Relaxed surfaces of Ag2ZnGeS4 (I-42m)

Miller indices refer to the conventional cell with roughly a = 5.3 Å, c = 12.2 Å. A slab's termination, or an adsorbate's site, needn't be the most stable one. Unless it was free, the lattice is the bulk crystal's, which may come from another functional.

A (001) slab (6 Ag, 3 Ge, 12 S and 3 Zn atoms), relaxed in r2SCAN+rVV10:
24
Lattice="5.2869 0 0 0 5.2869 0 0 0 32.5284" pbc="T T F"
Ag 0 2.643 8.238
S 3.645 1.158 8.866
S 1.642 4.129 8.866
Zn 0 0 10.166
Ge 2.643 2.643 10.236
S 1.313 1.406 11.542
S 3.974 3.881 11.542
Ag 2.643 0 13.167
Ag 0 2.643 13.315
S 3.991 1.252 14.942
S 1.296 4.035 14.942
Ge 0 0 16.264
Zn 2.643 2.643 16.264
S 1.296 1.252 17.586
S 3.991 4.035 17.586
Ag 0 2.643 19.214
Ag 2.643 0 19.361
S 3.974 1.406 20.987
S 1.313 3.881 20.987
Ge 2.643 2.643 22.293
Zn 0 0 22.362
S 1.642 1.158 23.663
S 3.645 4.129 23.663
Ag 0 2.643 24.29

A (101) slab (12 Ag, 6 Ge, 24 S and 6 Zn atoms), relaxed in r2SCAN+rVV10 with the first 18 atoms held:
48
Lattice="7.1057 0 0 -3.172 9.8149 0 0 0 28.9312" pbc="T T F"
Zn 5.139 0.788 12.044
Zn 0 5.696 12.044
S 4.015 2.714 12.769
S -1.124 7.622 12.769
Ag 1.586 2.212 13.255
Ag 3.553 7.12 13.255
S 0.105 4.178 13.828
S 2.072 9.086 13.828
Ge 5.139 3.636 14.466
Ge 0 8.544 14.466
S 2.048 0.552 15.103
S 4.015 5.459 15.103
Ag 6.725 0.153 15.677
Ag 1.586 5.06 15.677
S 5.315 2.193 16.163
S 0.176 7.101 16.163
Zn 3.172 1.577 16.887
Zn -1.967 6.484 16.887
S 1.056 6.918 7.674
S 5.776 2.2 7.929
S 1.913 3.447 8.673
Ag -1.062 6.658 8.779
S 4.068 8.1 8.924
Zn 6.228 0.294 8.95
Ag 3.243 1.51 9.089
Ge -0.06 3.052 9.533
Ge 2.019 7.359 9.505
S 1.061 9.412 10.257
S -1.256 4.747 10.361
Ag 3.367 3.981 10.639
Ag -1.48 9.163 10.736
S 0.149 1.422 11.178
S 2.167 6.143 11.365
S 1.989 3.433 17.574
S 4.011 8.432 17.771
Ag -0.467 2.911 18.187
Ag 1.528 7.683 18.264
S 3.343 0.031 18.591
S 5.107 5.047 18.726
Ge 3.051 4.093 19.428
Ge -1.902 9.637 19.41
Zn 3.978 6.989 19.845
Ag 4.909 1.342 20.023
S 0.182 1.526 20.185
S 2.004 5.963 20.182
Ag -0.335 6.471 20.154
S -1.776 8.231 21.144
S 3.444 2.967 21.161

A (112) slab (8 Ag, 4 Ge, 16 S and 4 Zn atoms), relaxed in r2SCAN+rVV10 with the first 12 atoms held:
32
Lattice="7.1057 0 0 0 7.4769 0 0 0 27.0019" pbc="T T F"
Zn 0 0 11.216
Ag 3.553 1.869 11.216
Ge 0 3.738 11.216
Ag 3.553 5.608 11.216
S 0.176 3.738 13.444
S 0.105 0 13.558
S 4.015 1.802 13.7
S 4.015 5.675 13.7
Ge 5.139 0 14.395
Ag 1.586 1.869 14.395
Zn 5.139 3.738 14.395
Ag 1.586 5.608 14.395
S 4.285 0 7.108
S 1.233 1.786 7.064
S 1.233 5.691 7.064
Ge 2.275 0 8.009
Ag 6.051 1.453 8.001
Ag 6.051 6.024 8.001
Zn 1.601 3.738 8.153
S 2.153 0 10.262
S 2.066 3.738 10.391
S 5.984 1.951 10.475
S 5.984 5.526 10.475
S 5.363 0 16.619
S 5.152 3.738 16.673
S 2.072 1.96 16.983
S 2.072 5.517 16.983
Zn 3.143 0 17.117
Ag 6.815 2.023 17.111
Ag 6.815 5.454 17.111
Ge 3.249 3.738 17.92
S 3.559 3.738 19.936

A (110) slab (6 Ag, 3 Ge, 12 S and 3 Zn atoms), relaxed in r2SCAN+rVV10:
24
Lattice="7.1057 0 0 -3.172 6.3584 0 0 0 25.6153" pbc="T T F"
S 2.928 2.385 7.138
Ag 5.122 2.659 7.842
S 1.849 5.477 8.731
Ge 2.112 3.239 8.927
S 0.001 2.344 9.038
Zn 6.883 0.113 9.521
Ag 3.854 0.172 10.693
S 3.055 2.578 10.875
Ag 5.505 3.119 10.868
S -1.891 5.698 11.039
Ge 0.11 0.038 12.808
S -0.159 2.269 12.808
Zn 1.956 3.299 12.808
S 1.914 5.654 12.808
S -1.891 5.698 14.576
S 3.055 2.578 14.74
Ag 5.505 3.119 14.748
Ag 3.854 0.172 14.922
Zn 6.883 0.113 16.095
S 0.001 2.344 16.577
Ge 2.112 3.239 16.688
S 1.849 5.477 16.884
Ag 5.122 2.659 17.774
S 2.928 2.385 18.477

A (102) slab (12 Ag, 6 Ge, 24 S and 6 Zn atoms), relaxed in r2SCAN+rVV10:
48
Lattice="5.2869 0 0 0 16.0583 0 0 0 24.6682" pbc="T T F"
S 4.143 1.925 6.68
S 4.27 9.978 6.921
S 4.028 6.353 7.491
S 3.689 14.268 7.46
Zn 4.919 0.156 7.744
Ag 0.094 3.455 7.936
Ge 4.98 8.215 7.899
Ag 4.926 12.146 7.854
Ag 2.858 2.28 8.794
Ag 2.858 10.448 8.997
S 1.405 8.348 9.248
S 1.389 0.192 9.28
Zn 2.685 6.321 9.401
Ge 2.602 14.371 9.38
S 1.401 4.432 9.634
S 1.401 12.488 9.552
S 3.935 14.523 11.184
Ag 5.27 0.641 11.342
S 3.94 2.775 11.285
S 4.076 6.442 11.284
Ag 5.283 8.659 11.349
Ge 5.285 4.552 11.382
S 3.865 10.723 11.417
Zn 5.279 12.606 11.435
Zn 2.635 2.778 13.233
S 1.221 4.661 13.251
Ag 2.639 6.725 13.319
Ge 2.641 10.832 13.286
Ag 2.626 14.743 13.326
S 1.432 8.942 13.384
S 1.296 12.609 13.383
S 1.292 0.862 13.485
S 4.045 10.952 15.034
S 4.044 2.896 15.116
Ge 5.245 1.013 15.288
Zn 0.041 9.063 15.267
S 4.049 7.037 15.42
S 4.032 15.192 15.388
Ag 0.215 4.936 15.671
Ag 0.214 13.104 15.874
Ag 2.737 11.929 16.732
Ag 2.283 3.238 16.814
Ge 2.337 7.169 16.769
Zn 2.276 15.229 16.924
S 1.045 1.116 17.208
S 1.384 9.031 17.178
S 1.626 5.406 17.748
S 1.499 13.459 17.988

A (103) slab (8 Ag, 4 Ge, 16 S and 4 Zn atoms), relaxed in r2SCAN+rVV10 with the first 13 atoms held:
32
Lattice="5.2869 0 0 -2.6435 9.9703 0 0 0 26.6954" pbc="T T F"
S 1.369 7.037 10.963
Ag 2.643 9.156 11.485
S 3.917 1.229 12.064
Zn 0 3.12 12.286
S 3.917 5.01 12.507
Ag 0 7.053 13.087
S -1.274 9.173 13.609
Ge 2.643 1.017 13.888
S 1.369 2.831 14.167
Ag 2.643 4.951 14.689
S 1.274 6.994 15.269
Zn 2.643 8.885 15.49
S 3.917 0.805 15.711
S 1.301 7.792 7.252
S 4.223 1.442 7.443
Ge 2.281 9.487 8.063
Ag -0.306 3.338 8.748
S 3.758 5.511 8.744
Zn -0.035 7.234 9.08
S -1.264 9.325 9.376
Ag 2.926 1.402 9.645
S 1.468 3.37 10.45
Ge 2.674 5.254 10.658
Ag 0.213 2.79 16.582
S 3.949 4.927 16.82
Ge -0.116 6.803 17.047
S -1.116 8.807 17.284
Ag 2.609 1.503 17.536
Zn 2.144 4.613 18.281
Ag 2.493 7.987 18.678
S 1.213 2.729 18.93
S 0.82 6.403 19.044

A (215) slab (14 Ag, 7 Ge, 28 S and 7 Zn atoms), relaxed in r2SCAN+rVV10 with the first 20 atoms held:
56
Lattice="10.3148 0 0 -3.5401 9.6883 0 0 0 25.8728" pbc="T T F"
Zn 3.54 4.737 11.067
S 8.314 0.6 11.395
Ag 5.988 1.583 11.489
S 6.975 7.358 11.614
Ge 4.895 8.118 11.912
S -0.597 4.102 12.271
Ag 7.343 4.963 12.335
S 1.654 1.034 12.368
Zn -0.525 1.809 12.757
S 0.709 7.36 13.085
Ag -1.617 8.344 13.18
S 2.911 4.43 13.305
Ge 0.83 5.19 13.602
S 5.653 1.174 13.961
Ag 3.278 2.036 14.025
S 4.363 7.794 14.058
Zn 2.185 8.57 14.447
S 6.959 4.432 14.775
Ag 4.633 5.416 14.87
S 9.161 1.502 14.995
S 5.51 3.066 7.076
S 3.595 9.556 7.229
S 6.449 6.369 7.87
Ag 3.413 3.546 7.995
Zn 5.545 1.022 8.201
Ag 4.451 7.666 8.435
Ge 6.566 4.298 8.625
S 0.867 0.301 8.739
Ag 8.675 0.987 8.746
S 8.632 3.489 8.698
S -0.478 6.999 8.665
Zn -2.603 7.713 9.323
S 1.922 3.553 9.797
S 4.244 0.46 10.035
Ag -0.496 5.144 10.062
Ge 2.13 1.332 10.201
S 3.393 7.048 10.636
S 5.694 3.95 10.709
Ag 0.631 7.635 10.655
Ge 7.106 2.263 15.278
S -2.004 8.011 15.622
S 0.301 4.946 15.746
Ag 5.911 8.72 15.9
Ag 0.83 2.547 16.039
Zn -1.887 5.754 16.075
S 2.875 1.493 16.603
S 1.464 8.365 16.608
Ag 2.333 6.103 16.796
Zn 4.635 2.686 17.235
Ge -0.725 8.886 17.413
S 6.77 2.058 17.457
Ag 3.534 9.191 17.609
S 4.235 4.95 17.654
Ge 5.953 6.284 18.083
S 7.869 5.446 18.344
S 5.594 8.34 18.508

A (112) slab (16 Ag, 8 Ge, 32 S and 8 Zn atoms), relaxed in r2SCAN+rVV10 with the first 24 atoms held:
64
Lattice="7.4769 0 0 0 14.2114 0 0 0 27.1168" pbc="T T F"
Ge 0 1.967 11.331
Zn 3.738 1.967 11.331
Ag 1.869 5.52 11.331
Ag 5.608 5.52 11.331
Ge 0 9.073 11.331
Zn 3.738 9.073 11.331
Ag 1.869 12.625 11.331
Ag 5.608 12.625 11.331
S 0 1.791 13.558
S 0 8.896 13.558
S 3.738 1.862 13.673
S 3.738 8.967 13.673
S 1.937 5.058 13.815
S 5.54 5.058 13.815
S 1.937 12.163 13.815
S 5.54 12.163 13.815
Ag 1.869 0.381 14.51
Ag 5.608 0.381 14.51
Zn 0 3.934 14.51
Ge 3.738 3.934 14.51
Ag 1.869 7.487 14.51
Ag 5.608 7.487 14.51
Zn 0 11.039 14.51
Ge 3.738 11.039 14.51
S 3.738 4.967 7.224
S 3.738 12.035 7.219
S 1.924 0.863 7.306
S 5.553 0.863 7.306
S 1.978 8.087 7.277
S 5.499 8.087 7.277
S 0 11.836 7.409
Ag 1.989 10.585 8.015
Ag 5.488 10.585 8.015
Ag 2.307 3.188 8.116
Ag 5.17 3.188 8.116
Zn 0 13.994 8.142
Ge 3.738 14.086 8.121
Ge 3.738 6.974 8.154
Zn 0 7.628 8.273
S 3.738 6.931 10.418
S 3.738 14.026 10.4
S 0 7.008 10.499
S 0 14.106 10.535
S 1.792 3.094 10.608
S 5.685 3.094 10.608
S 1.799 10.184 10.612
S 5.678 10.184 10.612
S 3.738 3.704 16.734
S 3.738 10.805 16.743
S 0 3.967 16.808
S 0 11.018 16.795
Ag 1.67 2.25 17.093
Ag 5.807 2.25 17.093
Zn 3.738 5.963 17.141
S 1.762 6.983 17.118
S 5.715 6.983 17.118
S 1.784 14.099 17.119
S 5.693 14.099 17.119
Ag 1.72 9.343 17.163
Ag 5.756 9.343 17.163
Zn 3.738 13.019 17.224
Ge 0 12.923 18.032
Ge 0 5.824 18.25
S 0 12.616 20.058
